Relaxed structures from a DFT study of the Ga vacancy at the threading edge (a-type) dislocation in GaN (P63mc)

They can include metastable forms and reference structures, such as a clean host or a free molecule. Learned potentials proposed many of the starting structures, and made any amorphous part.

The defect in the dipole's cell (Ga339N340, net moment 1 μB), relaxed in r2SCAN:
679
Lattice="27.1054 0 -0.0001 1.511 27.6512 -0.0001 0 0 10.3674" pbc="T T T"
Ga 22.867 1.6 0
Ga 26.252 1.747 0.001
Ga 2.559 1.926 0
Ga 4.125 4.73 0.001
Ga 7.87 4.744 0
Ga 22.724 7.029 -0.001
Ga 17.972 9.793 0
Ga 21.075 9.761 0.003
Ga 24.168 9.847 0.006
Ga 27.193 10.052 0.005
Ga 19.517 12.523 0.002
Ga 22.58 12.555 0.008
Ga 25.58 12.777 0.01
Ga 1.437 13.067 0.004
Ga 4.446 13.271 0.001
Ga 7.511 13.289 0
Ga 24 15.48 0.029
Ga 26.963 15.782 0.01
Ga 2.882 15.981 0.007
Ga 9.046 16.016 0.001
Ga 5.962 16.059 0.003
Ga 19.646 18.055 0.005
Ga 25.298 18.495 0.027
Ga 1.244 18.689 0.012
Ga 10.634 18.744 0
Ga 4.363 18.796 0.005
Ga 7.506 18.814 0.002
Ga 18.937 21.097 0.033
Ga 26.453 21.329 0.021
Ga 2.631 21.483 0.006
Ga 5.887 21.55 0.001
Ga 21.056 23.711 0.001
Ga 24.529 23.901 0.014
Ga 27.935 24.089 0.004
Ga 4.193 24.231 0.001
Ga 22.728 26.497 0
Ga 26.138 26.657 0.004
Ga 2.442 26.831 0.002
Ga 22.384 18.146 0.054
Ga 23.126 21.119 0.089
N 17.974 9.8 1.945
N 21.078 9.767 1.947
N 24.172 9.857 1.949
N 14.905 9.95 1.946
N 11.877 10.144 1.944
N 27.205 10.069 1.948
N 3.032 10.384 1.927
N 8.942 10.418 1.925
N 5.987 10.653 1.902
N 19.519 12.532 1.936
N 22.572 12.569 1.942
N 16.504 12.7 1.939
N 13.51 12.917 1.942
N 1.425 13.082 1.942
N 10.533 13.138 1.938
N 4.432 13.3 1.933
N 7.524 13.317 1.931
N 21.025 15.226 1.915
N 18.056 15.425 1.926
N 15.093 15.687 1.939
N 26.945 15.804 1.95
N 12.094 15.882 1.941
N 2.869 15.997 1.945
N 9.058 16.033 1.941
N 5.962 16.072 1.942
N 19.61 18.094 1.91
N 16.734 18.434 1.925
N 13.714 18.618 1.938
N 4.361 18.798 1.949
N 7.508 18.817 1.947
N 10.637 18.753 1.944
N 15.641 21.26 1.949
N 19.525 1.529 1.963
N 16.197 1.58 1.963
N 22.864 1.575 1.965
N 12.83 1.727 1.963
N 26.256 1.721 1.965
N 2.565 1.901 1.968
N 9.432 1.91 1.966
N 6.001 2.075 1.974
N 17.883 4.271 1.959
N 21.169 4.26 1.96
N 24.48 4.333 1.962
N 14.587 4.362 1.959
N 0.737 4.492 1.965
N 11.247 4.524 1.963
N 4.172 4.704 1.973
N 7.823 4.718 1.972
N 19.525 7 1.954
N 22.738 7.025 1.955
N 16.321 7.064 1.953
N 25.96 7.145 1.957
N 13.12 7.207 1.954
N 2.094 7.366 1.955
N 9.893 7.408 1.953
N 5.21 7.798 1.953
N 6.78 7.806 1.953
N 25.562 12.809 1.95
N 23.964 15.542 1.96
N 22.274 18.287 1.967
N 25.278 18.521 1.955
N 1.235 18.695 1.952
N 19.013 21.014 1.975
N 23.176 21.134 1.983
N 26.468 21.317 1.968
N 12.376 21.428 1.951
N 2.636 21.469 1.959
N 5.891 21.539 1.956
N 9.134 21.524 1.953
N 21.04 23.67 1.976
N 17.579 23.82 1.964
N 24.541 23.894 1.973
N 14.177 24.03 1.958
N 27.94 24.064 1.965
N 4.194 24.208 1.962
N 10.83 24.19 1.959
N 7.515 24.253 1.96
N 19.359 26.46 1.967
N 22.719 26.469 1.97
N 15.967 26.606 1.963
N 26.141 26.632 1.967
N 2.443 26.802 1.965
N 12.574 26.792 1.962
N 5.836 26.953 1.967
N 9.191 26.951 1.965
Ga 20.496 19.713 2.502
Ga 17.855 0.669 2.59
Ga 21.2 0.674 2.591
Ga 14.486 0.804 2.589
Ga 24.59 0.817 2.594
Ga 0.891 0.989 2.594
Ga 11.096 0.985 2.591
Ga 4.312 1.158 2.591
Ga 7.688 1.158 2.589
Ga 16.219 3.429 2.59
Ga 19.524 3.376 2.591
Ga 22.838 3.42 2.592
Ga 12.886 3.572 2.59
Ga 26.192 3.559 2.593
Ga 2.488 3.743 2.597
Ga 9.503 3.756 2.594
Ga 5.999 3.957 2.597
Ga 17.908 6.114 2.592
Ga 21.139 6.101 2.593
Ga 14.684 6.207 2.59
Ga 24.38 6.173 2.593
Ga 0.534 6.33 2.593
Ga 11.449 6.368 2.589
Ga 3.82 6.53 2.593
Ga 8.174 6.547 2.592
Ga 19.52 8.836 2.595
Ga 16.397 8.904 2.594
Ga 22.654 8.861 2.597
Ga 25.761 8.981 2.599
Ga 13.321 9.052 2.594
Ga 1.697 9.195 2.599
Ga 10.29 9.243 2.595
Ga 4.607 9.557 2.591
Ga 7.376 9.57 2.589
Ga 17.971 11.628 2.594
Ga 21.058 11.593 2.596
Ga 24.134 11.688 2.6
Ga 14.943 11.794 2.591
Ga 27.137 11.918 2.597
Ga 11.945 11.997 2.59
Ga 2.997 12.207 2.595
Ga 8.97 12.242 2.591
Ga 5.982 12.411 2.592
Ga 19.497 14.339 2.592
Ga 22.577 14.38 2.602
Ga 16.502 14.534 2.585
Ga 25.54 14.656 2.6
Ga 13.529 14.766 2.587
Ga 1.412 14.916 2.597
Ga 10.531 14.971 2.59
Ga 4.432 15.106 2.596
Ga 7.502 15.124 2.593
Ga 21.033 16.995 2.57
Ga 18.08 17.242 2.578
Ga 23.862 17.411 2.596
Ga 15.16 17.535 2.584
Ga 26.861 17.645 2.602
Ga 12.134 17.721 2.587
Ga 2.824 17.823 2.596
Ga 5.939 17.894 2.593
Ga 9.057 17.858 2.591
Ga 17.197 20.229 2.559
Ga 24.843 20.335 2.572
Ga 13.946 20.444 2.576
Ga 28.143 20.52 2.589
Ga 4.281 20.626 2.59
Ga 7.508 20.646 2.589
Ga 10.726 20.583 2.584
Ga 19.268 22.876 2.585
Ga 22.868 22.897 2.587
Ga 15.817 23.094 2.581
Ga 26.285 23.142 2.588
Ga 2.547 23.3 2.59
Ga 12.463 23.263 2.584
Ga 5.863 23.374 2.59
Ga 9.157 23.36 2.587
Ga 21.044 25.555 2.59
Ga 17.633 25.68 2.584
Ga 24.47 25.72 2.593
Ga 14.23 25.871 2.586
Ga 27.88 25.897 2.592
Ga 4.167 26.049 2.591
Ga 10.851 26.035 2.588
Ga 7.512 26.097 2.589
N 17.912 6.12 4.545
N 21.132 6.108 4.546
N 14.709 6.208 4.543
N 24.355 6.178 4.546
N 0.452 6.321 4.543
N 11.534 6.356 4.54
N 3.563 6.488 4.523
N 8.437 6.505 4.522
N 19.516 8.834 4.539
N 16.4 8.896 4.537
N 22.647 8.857 4.54
N 13.339 9.036 4.536
N 25.744 8.968 4.539
N 1.66 9.17 4.534
N 10.331 9.219 4.532
N 4.536 9.541 4.504
N 7.451 9.555 4.503
N 17.965 11.618 4.532
N 21.057 11.583 4.535
N 24.141 11.67 4.538
N 14.936 11.776 4.533
N 27.151 11.89 4.537
N 11.941 11.976 4.534
N 2.996 12.199 4.527
N 8.977 12.235 4.524
N 5.985 12.374 4.514
N 19.498 14.331 4.522
N 22.586 14.362 4.533
N 16.494 14.518 4.524
N 25.575 14.609 4.537
N 13.521 14.745 4.533
N 1.428 14.899 4.537
N 10.525 14.959 4.532
N 4.443 15.088 4.531
N 7.497 15.106 4.529
N 21.038 16.997 4.493
N 18.085 17.229 4.504
N 23.959 17.305 4.524
N 15.165 17.516 4.53
N 26.888 17.622 4.546
N 12.134 17.708 4.535
N 2.837 17.812 4.54
N 9.054 17.849 4.537
N 5.942 17.888 4.538
N 20.366 19.875 4.476
N 17.183 20.24 4.521
N 24.902 20.315 4.546
N 13.944 20.446 4.538
N 28.154 20.525 4.55
N 4.284 20.634 4.547
N 10.725 20.586 4.542
N 7.508 20.653 4.545
N 15.814 23.118 4.55
N 12.461 23.282 4.549
N 9.156 23.377 4.549
N 17.852 0.694 4.557
N 21.201 0.7 4.559
N 14.481 0.834 4.553
N 24.59 0.849 4.557
N 0.891 1.021 4.558
N 11.094 1.013 4.555
N 4.318 1.194 4.562
N 7.683 1.191 4.561
N 16.219 3.446 4.551
N 19.523 3.393 4.552
N 22.835 3.44 4.553
N 12.892 3.589 4.551
N 26.184 3.58 4.554
N 2.475 3.759 4.561
N 9.517 3.769 4.559
N 6 4.017 4.573
N 19.241 22.926 4.56
N 22.849 22.973 4.566
N 26.286 23.172 4.56
N 2.549 23.326 4.555
N 5.865 23.393 4.551
N 21.04 25.582 4.567
N 17.623 25.721 4.553
N 24.468 25.756 4.561
N 14.225 25.902 4.551
N 27.883 25.933 4.557
N 4.172 26.081 4.557
N 7.512 26.122 4.555
N 10.846 26.063 4.554
Ga 4.884 7.716 5.087
Ga 7.11 7.727 5.087
Ga 19.647 18.09 5.13
Ga 18.894 21.088 5.117
Ga 23.186 21.14 5.139
Ga 16.195 1.605 5.181
Ga 19.526 1.55 5.182
Ga 22.867 1.6 5.183
Ga 26.253 1.748 5.184
Ga 12.828 1.754 5.18
Ga 2.559 1.926 5.183
Ga 9.434 1.933 5.181
Ga 6 2.11 5.179
Ga 17.884 4.285 5.18
Ga 21.167 4.275 5.182
Ga 24.472 4.349 5.181
Ga 14.594 4.376 5.178
Ga 0.716 4.505 5.179
Ga 11.266 4.534 5.175
Ga 4.125 4.73 5.185
Ga 7.87 4.744 5.183
Ga 19.524 7.004 5.182
Ga 22.724 7.029 5.183
Ga 16.333 7.066 5.18
Ga 25.915 7.144 5.182
Ga 13.166 7.203 5.177
Ga 1.947 7.354 5.181
Ga 10.043 7.395 5.178
Ga 17.972 9.794 5.185
Ga 21.076 9.762 5.187
Ga 24.168 9.847 5.189
Ga 14.909 9.937 5.182
Ga 11.894 10.128 5.182
Ga 27.193 10.052 5.187
Ga 3.01 10.381 5.181
Ga 8.967 10.415 5.178
Ga 5.988 10.577 5.168
Ga 19.517 12.525 5.186
Ga 22.579 12.556 5.193
Ga 16.495 12.684 5.181
Ga 25.582 12.776 5.188
Ga 13.501 12.895 5.181
Ga 1.436 13.068 5.187
Ga 10.526 13.124 5.182
Ga 4.446 13.271 5.184
Ga 7.511 13.289 5.183
Ga 21.034 15.24 5.192
Ga 18.055 15.406 5.176
Ga 24.007 15.482 5.19
Ga 15.085 15.662 5.178
Ga 26.964 15.782 5.192
Ga 12.085 15.864 5.182
Ga 2.883 15.981 5.188
Ga 9.046 16.016 5.184
Ga 5.962 16.059 5.186
Ga 22.4 18.097 5.227
Ga 16.749 18.416 5.175
Ga 25.294 18.498 5.196
Ga 13.718 18.604 5.179
Ga 1.245 18.69 5.189
Ga 10.634 18.745 5.183
Ga 4.364 18.796 5.187
Ga 7.505 18.814 5.185
N 21.673 19.903 5.154
Ga 15.619 21.276 5.159
Ga 26.466 21.329 5.175
Ga 12.367 21.438 5.175
Ga 2.635 21.483 5.183
Ga 9.129 21.533 5.18
Ga 5.888 21.55 5.183
Ga 21.054 23.703 5.192
Ga 17.563 23.879 5.18
Ga 24.536 23.912 5.189
Ga 14.169 24.062 5.178
Ga 27.938 24.093 5.185
Ga 4.194 24.232 5.183
Ga 10.823 24.213 5.18
Ga 7.512 24.272 5.182
Ga 19.358 26.489 5.18
Ga 22.727 26.496 5.183
Ga 15.959 26.644 5.179
Ga 26.14 26.66 5.186
Ga 2.442 26.832 5.185
Ga 12.568 26.822 5.18
Ga 5.838 26.981 5.182
Ga 9.184 26.978 5.18
N 19.526 1.528 7.147
N 16.197 1.58 7.147
N 22.863 1.572 7.149
N 12.827 1.732 7.146
N 26.256 1.721 7.149
N 9.43 1.913 7.149
N 17.883 4.271 7.142
N 21.169 4.259 7.143
N 24.479 4.331 7.145
N 14.588 4.363 7.143
N 0.737 4.492 7.149
N 11.246 4.526 7.146
N 19.525 7 7.137
N 22.738 7.024 7.139
N 16.322 7.065 7.137
N 25.96 7.142 7.14
N 13.12 7.207 7.138
N 2.096 7.362 7.138
N 9.894 7.408 7.136
N 5.212 7.797 7.136
N 6.781 7.805 7.137
N 17.975 9.802 7.129
N 21.078 9.767 7.131
N 14.905 9.95 7.13
N 24.172 9.853 7.132
N 11.878 10.143 7.128
N 27.211 10.058 7.131
N 3.034 10.381 7.111
N 8.943 10.418 7.108
N 5.988 10.652 7.086
N 19.523 12.539 7.12
N 22.573 12.568 7.126
N 16.504 12.698 7.122
N 25.578 12.778 7.129
N 13.51 12.915 7.126
N 1.431 13.074 7.126
N 10.533 13.137 7.121
N 4.435 13.298 7.116
N 7.525 13.316 7.115
N 21.033 15.261 7.11
N 18.054 15.418 7.108
N 24.017 15.469 7.127
N 15.092 15.684 7.122
N 26.962 15.79 7.135
N 12.093 15.88 7.124
N 2.878 15.995 7.128
N 9.059 16.032 7.124
N 5.966 16.071 7.126
N 19.604 18.087 7.053
N 22.488 18.057 7.139
N 16.72 18.441 7.116
N 25.338 18.503 7.141
N 13.704 18.619 7.123
N 1.27 18.699 7.132
N 4.375 18.8 7.132
N 7.511 18.818 7.13
N 10.634 18.754 7.127
N 18.679 21.13 7.068
N 23.441 21.173 7.104
N 15.54 21.288 7.119
N 26.555 21.338 7.134
N 12.345 21.435 7.131
N 2.665 21.477 7.139
N 5.898 21.542 7.138
N 9.127 21.527 7.136
N 17.545 23.862 7.148
N 14.16 24.046 7.14
N 27.951 24.074 7.147
N 4.198 24.213 7.145
N 10.824 24.196 7.142
N 7.514 24.256 7.144
N 15.958 26.619 7.146
N 2.445 26.805 7.149
N 12.569 26.798 7.145
N 9.19 26.954 7.149
N 2.566 1.902 7.151
N 6.001 2.077 7.157
N 4.173 4.703 7.157
N 7.823 4.719 7.156
N 21.038 23.637 7.167
N 24.552 23.894 7.155
N 19.359 26.457 7.151
N 22.719 26.461 7.154
N 26.142 26.631 7.151
N 5.836 26.956 7.15
Ga 22.191 19.879 7.607
Ga 19.857 19.842 7.738
Ga 17.857 0.669 7.773
Ga 21.199 0.67 7.775
Ga 14.482 0.812 7.773
Ga 24.59 0.817 7.778
Ga 0.892 0.991 7.778
Ga 11.094 0.989 7.774
Ga 4.312 1.16 7.774
Ga 7.687 1.16 7.773
Ga 16.22 3.43 7.774
Ga 19.524 3.375 7.775
Ga 22.837 3.418 7.776
Ga 12.885 3.576 7.774
Ga 26.192 3.559 7.777
Ga 2.488 3.744 7.781
Ga 9.503 3.758 7.778
Ga 5.999 3.957 7.78
Ga 17.909 6.114 7.775
Ga 21.139 6.1 7.776
Ga 14.684 6.208 7.774
Ga 24.38 6.172 7.777
Ga 0.534 6.329 7.776
Ga 11.449 6.369 7.773
Ga 3.821 6.529 7.777
Ga 8.175 6.547 7.776
Ga 19.52 8.837 7.779
Ga 16.398 8.905 7.778
Ga 22.654 8.86 7.781
Ga 25.761 8.978 7.783
Ga 13.322 9.051 7.777
Ga 1.701 9.189 7.783
Ga 10.29 9.243 7.779
Ga 4.609 9.555 7.775
Ga 7.377 9.569 7.773
Ga 17.975 11.632 7.777
Ga 21.059 11.593 7.78
Ga 24.135 11.683 7.784
Ga 14.943 11.793 7.775
Ga 27.149 11.901 7.782
Ga 11.945 11.996 7.774
Ga 3.003 12.203 7.779
Ga 8.971 12.241 7.775
Ga 5.985 12.409 7.776
Ga 19.508 14.349 7.774
Ga 22.582 14.381 7.783
Ga 16.5 14.529 7.77
Ga 25.578 14.608 7.787
Ga 13.528 14.764 7.771
Ga 1.428 14.907 7.782
Ga 10.531 14.97 7.774
Ga 4.44 15.103 7.78
Ga 7.505 15.122 7.777
Ga 21.043 17.038 7.782
Ga 18.069 17.229 7.751
Ga 24.024 17.271 7.824
Ga 15.147 17.529 7.768
Ga 26.92 17.63 7.784
Ga 12.128 17.718 7.771
Ga 2.847 17.819 7.781
Ga 5.947 17.893 7.777
Ga 9.056 17.856 7.775
Ga 17.026 20.264 7.763
Ga 25.058 20.325 7.798
Ga 13.894 20.45 7.764
Ga 28.199 20.522 7.778
Ga 4.297 20.628 7.775
Ga 7.508 20.647 7.773
Ga 10.711 20.584 7.769
Ga 19.201 22.907 7.765
Ga 22.912 22.919 7.789
Ga 15.79 23.112 7.762
Ga 26.309 23.152 7.775
Ga 2.556 23.305 7.774
Ga 12.453 23.268 7.767
Ga 5.866 23.376 7.773
Ga 9.154 23.362 7.771
Ga 21.043 25.545 7.772
Ga 17.619 25.703 7.771
Ga 24.474 25.723 7.779
Ga 14.222 25.882 7.771
Ga 27.885 25.903 7.778
Ga 10.848 26.039 7.772
Ga 4.169 26.052 7.775
Ga 7.512 26.099 7.773
N 21.805 19.861 9.632
N 17.852 0.694 9.74
N 21.202 0.699 9.742
N 14.481 0.834 9.738
N 24.589 0.846 9.741
N 0.891 1.02 9.742
N 11.094 1.012 9.739
N 4.318 1.193 9.746
N 7.683 1.191 9.745
N 16.219 3.446 9.735
N 19.523 3.393 9.736
N 22.835 3.44 9.737
N 12.892 3.589 9.736
N 26.183 3.579 9.738
N 2.475 3.759 9.745
N 9.517 3.769 9.744
N 17.912 6.12 9.729
N 21.132 6.108 9.73
N 14.708 6.208 9.727
N 24.355 6.178 9.73
N 0.452 6.32 9.726
N 11.534 6.356 9.724
N 3.564 6.488 9.707
N 8.437 6.504 9.705
N 19.516 8.833 9.723
N 16.4 8.896 9.721
N 22.647 8.856 9.724
N 13.339 9.036 9.72
N 25.745 8.967 9.723
N 1.66 9.17 9.719
N 10.331 9.219 9.716
N 4.536 9.541 9.688
N 7.451 9.555 9.686
N 17.964 11.617 9.715
N 21.057 11.582 9.719
N 24.142 11.669 9.722
N 14.936 11.776 9.717
N 27.15 11.889 9.724
N 11.941 11.976 9.718
N 2.997 12.199 9.711
N 8.977 12.235 9.708
N 5.985 12.374 9.697
N 19.496 14.328 9.703
N 22.591 14.359 9.712
N 16.493 14.516 9.709
N 25.571 14.609 9.728
N 13.521 14.745 9.717
N 1.428 14.898 9.722
N 10.525 14.959 9.716
N 4.443 15.088 9.715
N 7.497 15.106 9.713
N 21.04 16.995 9.69
N 18.091 17.227 9.68
N 23.957 17.299 9.75
N 15.167 17.515 9.712
N 26.891 17.621 9.728
N 12.135 17.709 9.719
N 2.837 17.812 9.726
N 9.054 17.849 9.721
N 5.942 17.888 9.723
N 20.245 19.82 9.683
N 17.199 20.25 9.731
N 13.947 20.448 9.729
N 28.148 20.525 9.74
N 4.282 20.634 9.733
N 10.726 20.586 9.729
N 7.508 20.653 9.73
N 19.239 22.915 9.74
N 22.845 22.952 9.749
N 15.812 23.116 9.732
N 26.285 23.166 9.742
N 2.549 23.324 9.739
N 12.46 23.282 9.733
N 5.864 23.393 9.735
N 9.156 23.377 9.734
N 21.039 25.586 9.746
N 17.623 25.72 9.741
N 24.467 25.749 9.745
N 14.225 25.902 9.737
N 27.882 25.931 9.742
N 4.172 26.081 9.741
N 7.512 26.122 9.739
N 10.846 26.063 9.738
N 6 4.017 9.757
N 24.886 20.311 9.751
Ga 4.883 7.716 10.272
Ga 7.11 7.727 10.27
Ga 16.195 1.605 10.364
Ga 19.527 1.55 10.366
Ga 12.829 1.753 10.364
Ga 9.434 1.933 10.365
Ga 6 2.109 10.363
Ga 17.884 4.285 10.364
Ga 21.167 4.275 10.366
Ga 24.472 4.349 10.365
Ga 14.594 4.376 10.362
Ga 0.716 4.505 10.363
Ga 11.266 4.534 10.359
Ga 19.524 7.003 10.366
Ga 16.333 7.065 10.364
Ga 25.916 7.144 10.365
Ga 13.166 7.203 10.361
Ga 1.947 7.354 10.366
Ga 10.043 7.395 10.362
Ga 14.909 9.937 10.366
Ga 11.894 10.128 10.366
Ga 3.01 10.381 10.365
Ga 8.967 10.415 10.362
Ga 5.988 10.577 10.352
Ga 16.495 12.683 10.365
Ga 13.501 12.895 10.364
Ga 10.526 13.125 10.366
Ga 21.036 15.232 10.366
Ga 18.055 15.405 10.36
Ga 15.085 15.662 10.362
Ga 12.085 15.864 10.366
Ga 16.754 18.412 10.358
Ga 13.721 18.603 10.364
Ga 15.628 21.277 10.363
Ga 12.37 21.438 10.363
Ga 9.13 21.533 10.366
Ga 17.563 23.873 10.364
Ga 14.17 24.06 10.363
Ga 10.824 24.213 10.364
Ga 7.512 24.272 10.366
Ga 19.358 26.49 10.365
Ga 15.96 26.642 10.366
Ga 12.568 26.822 10.365
Ga 5.838 26.981 10.366
Ga 9.184 26.977 10.365
